Relaxed surfaces of NbNiSi (Pnma)

Miller indices refer to the conventional cell with roughly a = 6.2 Å, b = 3.7 Å, c = 7.1 Å. A slab's termination, or an adsorbate's site, needn't be the most stable one. Unless it was free, the lattice is the bulk crystal's, which may come from another functional.

A (210) slab (16 Nb, 16 Ni and 16 Si atoms), relaxed in r2SCAN:
48
Lattice="7.0501 0 0 0 9.6146 0 0 0 23.3717" pbc="T T F"
Si 4.379 0.371 7.376
Si 6.196 5.179 7.376
Nb 5.69 2.624 7.774
Nb 4.885 7.431 7.774
Ni 3.994 4.659 8.125
Ni 6.581 9.467 8.125
Ni 3.099 2.133 8.291
Ni 0.426 6.941 8.291
Si 0.855 1.637 8.651
Nb 1.26 4.218 8.663
Si 2.67 6.444 8.651
Nb 2.265 9.025 8.663
Si 4.346 3.216 9.844
Si 6.229 8.023 9.844
Nb 4.77 0.612 10.029
Nb 5.805 5.419 10.029
Ni 6.62 2.666 10.386
Ni 3.955 7.473 10.386
Ni 0.452 0.15 10.603
Ni 3.073 4.957 10.603
Nb 2.253 2.161 10.966
Nb 1.272 6.968 10.966
Si 0.842 4.38 11.221
Si 2.683 9.187 11.221
Si 6.208 1.218 12.151
Si 4.367 6.025 12.151
Nb 4.797 3.436 12.406
Nb 5.778 8.243 12.406
Ni 3.977 0.64 12.769
Ni 6.598 5.448 12.769
Ni 0.43 2.931 12.986
Ni 3.095 7.739 12.986
Nb 1.245 0.178 13.343
Nb 2.28 4.986 13.343
Si 2.704 2.381 13.527
Si 0.821 7.189 13.527
Nb 5.79 1.38 14.708
Si 6.195 3.961 14.721
Nb 4.786 6.187 14.708
Si 4.38 8.768 14.721
Ni 3.951 3.464 15.081
Ni 6.624 8.271 15.081
Ni 3.056 0.938 15.247
Ni 0.469 5.745 15.247
Nb 1.36 2.974 15.598
Nb 2.165 7.781 15.598
Si 0.854 0.419 15.996
Si 2.671 5.226 15.996

A (210) slab with H added as an adsorbate (1 H, 16 Nb, 16 Ni and 16 Si atoms), relaxed in r2SCAN with the first 24 atoms held:
49
Lattice="7.0501 0 0 0 9.6146 0 0 0 23.3717" pbc="T T F"
Si 4.379 0.371 6.126
Si 6.196 5.179 6.126
Nb 5.69 2.624 6.524
Nb 4.885 7.431 6.524
Ni 3.994 4.659 6.875
Ni 6.581 9.467 6.875
Ni 3.099 2.133 7.041
Ni 0.426 6.941 7.041
Si 0.855 1.637 7.401
Nb 1.26 4.218 7.413
Si 2.67 6.444 7.401
Nb 2.265 9.025 7.413
Si 4.346 3.216 8.594
Si 6.229 8.023 8.594
Nb 4.77 0.612 8.779
Nb 5.805 5.419 8.779
Ni 6.62 2.666 9.136
Ni 3.955 7.473 9.136
Ni 0.452 0.15 9.353
Ni 3.073 4.957 9.353
Nb 2.253 2.161 9.716
Nb 1.272 6.968 9.716
Si 0.842 4.38 9.971
Si 2.683 9.187 9.971
Si 6.207 1.216 10.899
Si 4.361 6.025 10.907
Nb 4.803 3.439 11.155
Nb 5.789 8.242 11.161
Ni 3.977 0.646 11.511
Ni 6.595 5.46 11.517
Ni 0.432 2.927 11.732
Ni 3.098 7.74 11.738
Nb 1.238 0.172 12.101
Nb 2.262 4.986 12.1
Si 2.706 2.385 12.271
Si 0.84 7.192 12.276
Si 4.394 8.793 13.449
Nb 5.802 1.386 13.458
Si 6.202 3.97 13.455
Nb 4.77 6.196 13.469
Ni 3.959 3.468 13.822
Ni 6.63 8.264 13.883
Ni 3.066 0.953 13.996
Ni 0.448 5.775 14.041
Nb 1.362 2.981 14.341
Nb 2.204 7.786 14.338
Si 0.879 0.435 14.747
Si 2.675 5.227 14.748
H 6.394 6.83 14.717

A (210) slab with H added as an adsorbate (1 H, 16 Nb, 16 Ni and 16 Si atoms), relaxed in r2SCAN with the first 24 atoms held:
49
Lattice="7.0501 0 0 0 9.6146 0 0 0 23.3717" pbc="T T F"
Si 4.379 0.371 6.126
Si 6.196 5.179 6.126
Nb 5.69 2.624 6.524
Nb 4.885 7.431 6.524
Ni 3.994 4.659 6.875
Ni 6.581 9.467 6.875
Ni 3.099 2.133 7.041
Ni 0.426 6.941 7.041
Si 0.855 1.637 7.401
Nb 1.26 4.218 7.413
Si 2.67 6.444 7.401
Nb 2.265 9.025 7.413
Si 4.346 3.216 8.594
Si 6.229 8.023 8.594
Nb 4.77 0.612 8.779
Nb 5.805 5.419 8.779
Ni 6.62 2.666 9.136
Ni 3.955 7.473 9.136
Ni 0.452 0.15 9.353
Ni 3.073 4.957 9.353
Nb 2.253 2.161 9.716
Nb 1.272 6.968 9.716
Si 0.842 4.38 9.971
Si 2.683 9.187 9.971
Si 6.211 1.219 10.901
Si 4.362 6.022 10.906
Nb 4.797 3.432 11.148
Nb 5.773 8.24 11.148
Ni 3.977 0.639 11.519
Ni 6.592 5.446 11.519
Ni 3.091 7.738 11.733
Ni 0.437 2.941 11.75
Nb 1.243 0.173 12.089
Nb 2.278 4.986 12.114
Si 2.698 2.379 12.278
Si 0.817 7.193 12.266
Nb 5.786 1.377 13.452
Si 6.215 3.961 13.471
Nb 4.785 6.18 13.469
Si 4.377 8.764 13.469
Ni 3.978 3.476 13.784
Ni 6.616 8.27 13.82
Ni 3.05 0.942 13.997
Ni 0.447 5.773 13.976
Nb 2.161 7.788 14.346
Nb 1.377 2.959 14.387
Si 0.841 0.418 14.746
Si 2.644 5.248 14.734
H 2.079 4.142 15.803
